Relaxed structures: P63/mmc TaS2(0001) on P63mc GaN(0001)B

4 cells of TaS2(0001) on 4 of GaN(0001)B, with [2-1-10] along [11-20]; the film is strained by −4.2% and −4.2% in the plane and +3.1% along its normal. The learned potential PET-MAD placed the film on the substrate, for up to three pairs of terminations. DFT then relaxed up to 6 Å on each side of the interface, with the rest of the substrate held and the rest of the film rigid, and the same atoms of each slab alone.

The interface (36 Ga, 36 N, 16 S and 8 Ta atoms), relaxed in r2SCAN+rVV10:
96
Lattice="6.3647 0 0 3.1824 5.512 0 0 0 48" pbc="T T F"
Ga 3.228 1.865 7.333
Ga 6.317 1.863 7.335
Ga 4.772 4.534 7.334
N 1.591 0.916 7.61
N 4.772 0.914 7.63
N 3.172 3.68 7.627
N 6.371 3.676 7.628
Ga 4.773 0.88 9.561
Ga 3.151 3.691 9.561
Ga 6.397 3.692 9.56
Ga 1.591 0.917 9.684
N 3.186 1.838 10.229
N 6.36 1.838 10.229
N 4.773 4.587 10.229
N 7.956 4.591 10.253
Ga 3.182 1.837 12.183
Ga 6.365 1.837 12.183
Ga 4.774 4.593 12.183
Ga 7.956 4.593 12.183
N 1.591 0.919 12.822
N 4.774 0.919 12.822
N 3.182 3.675 12.822
N 6.365 3.675 12.822
Ga 1.591 0.919 14.775
Ga 4.774 0.919 14.775
Ga 3.182 3.675 14.775
Ga 6.365 3.675 14.775
N 3.182 1.837 15.414
N 6.365 1.837 15.414
N 4.774 4.593 15.414
N 7.956 4.593 15.414
Ga 3.182 1.837 17.366
Ga 6.365 1.837 17.366
Ga 4.774 4.593 17.366
Ga 7.956 4.593 17.366
N 1.591 0.919 18.005
N 4.774 0.919 18.005
N 3.182 3.675 18.005
N 6.365 3.675 18.005
Ga 1.591 0.919 19.957
Ga 4.774 0.919 19.957
Ga 3.182 3.675 19.957
Ga 6.365 3.675 19.957
N 3.182 1.837 20.596
N 6.365 1.837 20.596
N 4.774 4.593 20.596
N 7.956 4.593 20.596
Ga 3.182 1.837 22.549
Ga 6.365 1.837 22.549
Ga 4.774 4.593 22.549
Ga 7.956 4.593 22.549
N 1.591 0.919 23.188
N 4.774 0.919 23.188
N 3.182 3.675 23.188
N 6.365 3.675 23.188
Ga 1.591 0.921 25.113
Ga 4.774 0.89 25.159
Ga 3.156 3.692 25.159
Ga 6.391 3.692 25.159
N 3.182 1.839 25.706
N 6.364 1.839 25.706
N 4.773 4.595 25.706
N 7.956 4.595 25.922
Ga 3.128 1.809 27.643
Ga 6.418 1.81 27.643
Ga 4.773 4.659 27.643
Ga 7.955 4.597 28.073
N 1.591 0.922 28.202
N 4.773 1.053 28.393
N 3.295 3.613 28.393
N 6.251 3.613 28.393
Ga 4.773 2.759 29.508
S 3.16 1.843 31.316
S 6.378 1.843 31.317
S 4.769 4.631 31.314
S 7.952 4.611 31.285
Ta 4.767 2.774 32.94
Ta 7.951 2.805 32.912
Ta 6.385 5.51 32.912
Ta 9.512 5.508 32.913
S 3.17 1.849 34.504
S 6.368 1.849 34.503
S 4.769 4.619 34.506
S 7.951 4.61 34.532
S 1.594 0.94 37.467
S 4.776 0.94 37.467
S 3.185 3.696 37.467
S 6.367 3.696 37.467
Ta 3.182 0.025 39.06
Ta 6.365 0.025 39.06
Ta 4.774 2.781 39.06
Ta 7.956 2.781 39.06
S 1.591 0.943 40.663
S 4.773 0.943 40.663
S 3.182 3.699 40.663
S 6.364 3.699 40.663

The strained slab of P63/mmc TaS2(0001) alone (16 S and 8 Ta atoms), relaxed in r2SCAN+rVV10:
24
Lattice="6.3647 0 0 3.1824 5.512 0 0 0 22.4" pbc="T T F"
S 3.16 1.869 6.501
S 6.343 1.869 6.502
S 4.751 4.625 6.502
S 7.934 4.625 6.501
Ta 3.161 0.032 8.104
Ta 6.343 0.031 8.104
Ta 4.751 2.788 8.104
Ta 7.935 2.788 8.104
S 3.163 1.872 9.697
S 6.345 1.872 9.697
S 4.754 4.628 9.697
S 7.936 4.628 9.698
S 1.572 0.959 12.703
S 4.755 0.959 12.703
S 3.163 3.715 12.703
S 6.346 3.715 12.703
Ta 3.161 0.044 14.296
Ta 6.343 0.044 14.296
Ta 4.752 2.8 14.296
Ta 7.934 2.8 14.296
S 1.569 0.962 15.899
S 4.752 0.962 15.899
S 3.16 3.718 15.899
S 6.343 3.718 15.899

The interface (36 Ga, 36 N, 16 S and 8 Ta atoms), relaxed in r2SCAN+rVV10:
96
Lattice="6.3647 0 0 3.1824 5.512 0 0 0 48" pbc="T T F"
N 3.184 5.51 6.704
Ga 1.424 0.818 7.804
Ga 4.944 0.817 7.804
Ga 3.183 3.868 7.802
N 3.182 1.832 8.231
Ga 6.364 3.672 8.402
N 6.365 1.86 8.683
N 4.795 4.577 8.683
N 7.934 4.577 8.682
Ga 3.182 1.835 10.376
Ga 6.365 1.818 10.61
Ga 4.758 4.6 10.61
Ga 7.971 4.6 10.609
N 1.62 0.933 11.171
N 4.744 0.933 11.171
N 3.182 3.638 11.171
N 6.364 3.672 11.211
Ga 1.591 0.919 13.134
Ga 4.774 0.919 13.134
Ga 3.182 3.675 13.134
Ga 6.365 3.675 13.134
N 3.182 1.837 13.773
N 6.365 1.837 13.773
N 4.774 4.593 13.773
N 7.956 4.593 13.773
Ga 3.182 1.837 15.726
Ga 6.365 1.837 15.726
Ga 4.774 4.593 15.726
Ga 7.956 4.593 15.726
N 1.591 0.919 16.365
N 4.774 0.919 16.365
N 3.182 3.675 16.365
N 6.365 3.675 16.365
Ga 1.591 0.919 18.317
Ga 4.774 0.919 18.317
Ga 3.182 3.675 18.317
Ga 6.365 3.675 18.317
N 3.182 1.837 18.956
N 6.365 1.837 18.956
N 4.774 4.593 18.956
N 7.956 4.593 18.956
Ga 3.182 1.837 20.909
Ga 6.365 1.837 20.909
Ga 4.774 4.593 20.909
Ga 7.956 4.593 20.909
N 1.591 0.919 21.547
N 4.774 0.919 21.547
N 3.182 3.675 21.547
N 6.365 3.675 21.547
Ga 1.591 0.919 23.5
Ga 4.774 0.919 23.5
Ga 3.182 3.675 23.5
Ga 6.365 3.675 23.5
N 3.182 1.837 24.139
N 6.365 1.837 24.139
N 4.774 4.593 24.139
N 7.956 4.593 24.139
Ga 3.163 1.826 26.095
Ga 6.384 1.826 26.096
Ga 4.774 4.615 26.096
Ga 7.956 4.593 26.086
N 1.591 0.919 26.692
N 4.774 0.902 26.719
N 3.169 3.682 26.718
N 6.378 3.682 26.719
Ga 1.591 0.918 28.711
Ga 4.773 1.124 28.667
Ga 3.36 3.571 28.666
Ga 6.186 3.571 28.667
N 3.157 1.822 29.234
N 6.389 1.821 29.233
N 4.772 4.621 29.233
S 4.78 2.76 31.938
S 7.963 2.774 31.912
S 6.383 5.51 31.912
S 9.544 5.511 31.913
Ta 1.592 0.92 33.48
Ta 4.776 0.919 33.524
Ta 3.184 3.678 33.524
Ta 6.368 3.677 33.523
S 0.016 0.01 35.114
S 3.179 0.01 35.113
S 1.597 2.749 35.113
S 4.78 2.76 35.13
S 3.193 1.845 38.09
S 6.375 1.845 38.09
S 4.784 4.601 38.09
S 7.966 4.601 38.09
Ta 1.599 0.929 39.684
Ta 4.782 0.929 39.684
Ta 3.191 3.685 39.684
Ta 6.373 3.685 39.684
S 3.19 1.848 41.286
S 6.372 1.848 41.286
S 4.781 4.604 41.286
S 7.964 4.604 41.286
